Relaxed structures: Fm-3m NaI(100) on Fd-3m Ge(100)

4 cells of NaI(100) on 5 of Ge(100), with [01-1] along [01-3]; the film is strained by −0.9% and −0.9% in the plane and +0.6% along its normal. The learned potential PET-MAD placed the film on the substrate, for up to three pairs of terminations. DFT then relaxed up to 6 Å on each side of the interface, with the rest of the substrate held and the rest of the film rigid, and the same atoms of each slab alone.

The interface (80 Ge, 10 H, 24 I and 24 Na atoms), relaxed in r2SCAN+rVV10:
138
Lattice="4.0008 8.0016 0 -8.0016 4.0008 0 0 0 56" pbc="T T F"
H -2.807 2.016 7.455
H -1.188 2.007 7.46
H -6.807 6.016 7.455
H -5.189 6.008 7.46
H -2.807 6.016 7.455
H -1.188 6.008 7.46
H 1.194 6.016 7.455
H 2.812 6.008 7.46
H -2.807 10.017 7.455
H -1.188 10.009 7.46
Ge -3.996 2.009 8.399
Ge 0.005 2.009 8.399
Ge -3.996 6.01 8.399
Ge 0.005 6.01 8.399
Ge -3.996 10.011 8.399
Ge 0.003 0.008 9.776
Ge -3.997 4.009 9.776
Ge 0.003 4.009 9.776
Ge -3.997 8.01 9.776
Ge 0.003 8.01 9.776
Ge -5.998 4.005 11.185
Ge -1.997 4.005 11.185
Ge 2.004 4.005 11.185
Ge -1.997 8.006 11.185
Ge 2.004 8.006 11.185
Ge -1.999 2.005 12.606
Ge -6 6.005 12.606
Ge -1.999 6.005 12.606
Ge 2.001 6.005 12.606
Ge -2 10.006 12.606
Ge -4.001 2 14.023
Ge 0 2 14.023
Ge -4.001 6.001 14.023
Ge 0 6.001 14.023
Ge -4.001 10.002 14.023
Ge 0 0 15.438
Ge -4.001 4.001 15.438
Ge 0 4.001 15.438
Ge -4.001 8.002 15.438
Ge 0 8.002 15.438
Ge -6.001 4.001 16.852
Ge -2 4.001 16.852
Ge 2 4.001 16.852
Ge -2 8.002 16.852
Ge 2 8.002 16.852
Ge -2 2 18.267
Ge -6.001 6.001 18.267
Ge -2 6.001 18.267
Ge 2 6.001 18.267
Ge -2 10.002 18.267
Ge -4.001 2 19.681
Ge 0 2 19.681
Ge -4.001 6.001 19.681
Ge 0 6.001 19.681
Ge -4.001 10.002 19.681
Ge 0 0 21.096
Ge -4.001 4.001 21.096
Ge 0 4.001 21.096
Ge -4.001 8.002 21.096
Ge 0 8.002 21.096
Ge -6.001 4.001 22.51
Ge -2 4.001 22.51
Ge 2 4.001 22.51
Ge -2 8.002 22.51
Ge 2 8.002 22.51
Ge -2 2 23.924
Ge -6.001 6.001 23.924
Ge -2 6.001 23.924
Ge 2 6.001 23.924
Ge -2 10.002 23.924
Ge -0.009 2.064 25.336
Ge -4.009 5.927 25.314
Ge 0.008 9.928 25.329
Ge -3.998 10.059 25.33
Ge 0.007 6.008 25.387
Ge -3.994 7.985 26.614
Ge -4.052 3.901 26.724
Ge 0.008 4.022 26.846
Ge -7.947 4.093 26.758
Ge 0.004 7.984 26.855
Ge -2.089 3.931 28.2
Ge -5.98 4.014 28.222
Ge -5.903 7.866 28.185
Ge -2.09 8.12 28.153
Ge 2.037 8.105 28.286
Ge -4.984 9.968 29.047
Ge -2.897 6.039 29.202
Ge -2.551 10.037 29.647
Ge -1.296 2.097 29.654
Ge -5.455 5.956 29.717
I -1.587 6.272 31.866
I -3.373 2.367 32.077
Na -0.311 3.282 32.417
Na -4.651 5.403 32.515
Na 1.502 7.41 32.452
I -5.508 8.529 32.537
Na -2.475 9.381 32.512
I -7.544 4.311 32.736
Na -3.47 2.391 35.626
I -0.513 3.409 35.652
I -4.475 5.377 35.658
Na -1.513 6.353 35.74
I 1.425 7.396 35.672
Na -5.499 8.41 35.681
I -2.444 9.337 35.674
Na -7.527 4.365 35.767
I -3.502 2.379 38.894
Na -0.501 3.379 38.894
I -7.502 4.379 38.894
Na -4.502 5.38 38.894
I -1.501 6.38 38.894
Na 1.499 7.38 38.894
I -5.502 8.38 38.894
Na -2.501 9.38 38.894
Na -3.502 2.379 42.104
I -0.501 3.379 42.104
Na -7.502 4.379 42.104
I -4.502 5.38 42.104
Na -1.501 6.38 42.104
I 1.499 7.38 42.104
Na -5.502 8.38 42.104
I -2.501 9.38 42.104
I -3.499 2.383 45.271
Na -0.49 3.386 45.338
I -7.5 4.383 45.271
Na -4.491 5.387 45.338
I -1.498 6.383 45.271
Na 1.51 7.387 45.338
I -5.499 8.384 45.271
Na -2.491 9.387 45.338
Na -3.496 2.384 48.378
Na -7.497 4.384 48.378
Na -1.496 6.385 48.378
Na -5.496 8.385 48.378
I -0.496 3.383 48.561
I -4.497 5.383 48.561
I 1.504 7.384 48.561
I -2.497 9.384 48.561

The strained slab of Fm-3m NaI(100) alone (24 I and 24 Na atoms), relaxed in r2SCAN+rVV10:
48
Lattice="4.0008 8.0016 0 -8.0016 4.0008 0 0 0 30.24" pbc="T T F"
I -3.496 2.373 7.076
I -7.494 4.377 7.06
I -1.493 6.374 7.069
I -5.494 8.376 7.059
Na -0.491 3.374 7.247
Na -4.487 5.375 7.233
Na 1.508 7.375 7.24
Na -2.497 9.378 7.242
Na -3.493 2.376 10.289
I -0.491 3.374 10.347
Na -7.493 4.376 10.264
I -4.493 5.377 10.342
Na -1.499 6.377 10.277
I 1.507 7.376 10.345
Na -5.494 8.375 10.274
I -2.496 9.379 10.347
I -3.493 2.372 13.515
Na -0.492 3.372 13.515
I -7.494 4.372 13.515
Na -4.493 5.373 13.515
I -1.492 6.373 13.515
Na 1.508 7.373 13.515
I -5.493 8.373 13.515
Na -2.493 9.373 13.515
Na -3.493 2.372 16.724
I -0.492 3.372 16.724
Na -7.494 4.372 16.724
I -4.493 5.373 16.724
Na -1.492 6.373 16.724
I 1.508 7.373 16.724
Na -5.493 8.373 16.724
I -2.493 9.373 16.724
I -3.49 2.376 19.892
I -7.491 4.376 19.892
I -1.49 6.377 19.892
I -5.49 8.377 19.892
Na -0.482 3.38 19.958
Na -4.482 5.38 19.958
Na 1.519 7.38 19.958
Na -2.482 9.381 19.958
Na -3.487 2.377 22.999
Na -7.488 4.378 22.999
Na -1.487 6.378 22.999
Na -5.488 8.378 22.999
I -0.488 3.376 23.182
I -4.489 5.377 23.182
I 1.513 7.377 23.182
I -2.488 9.377 23.182
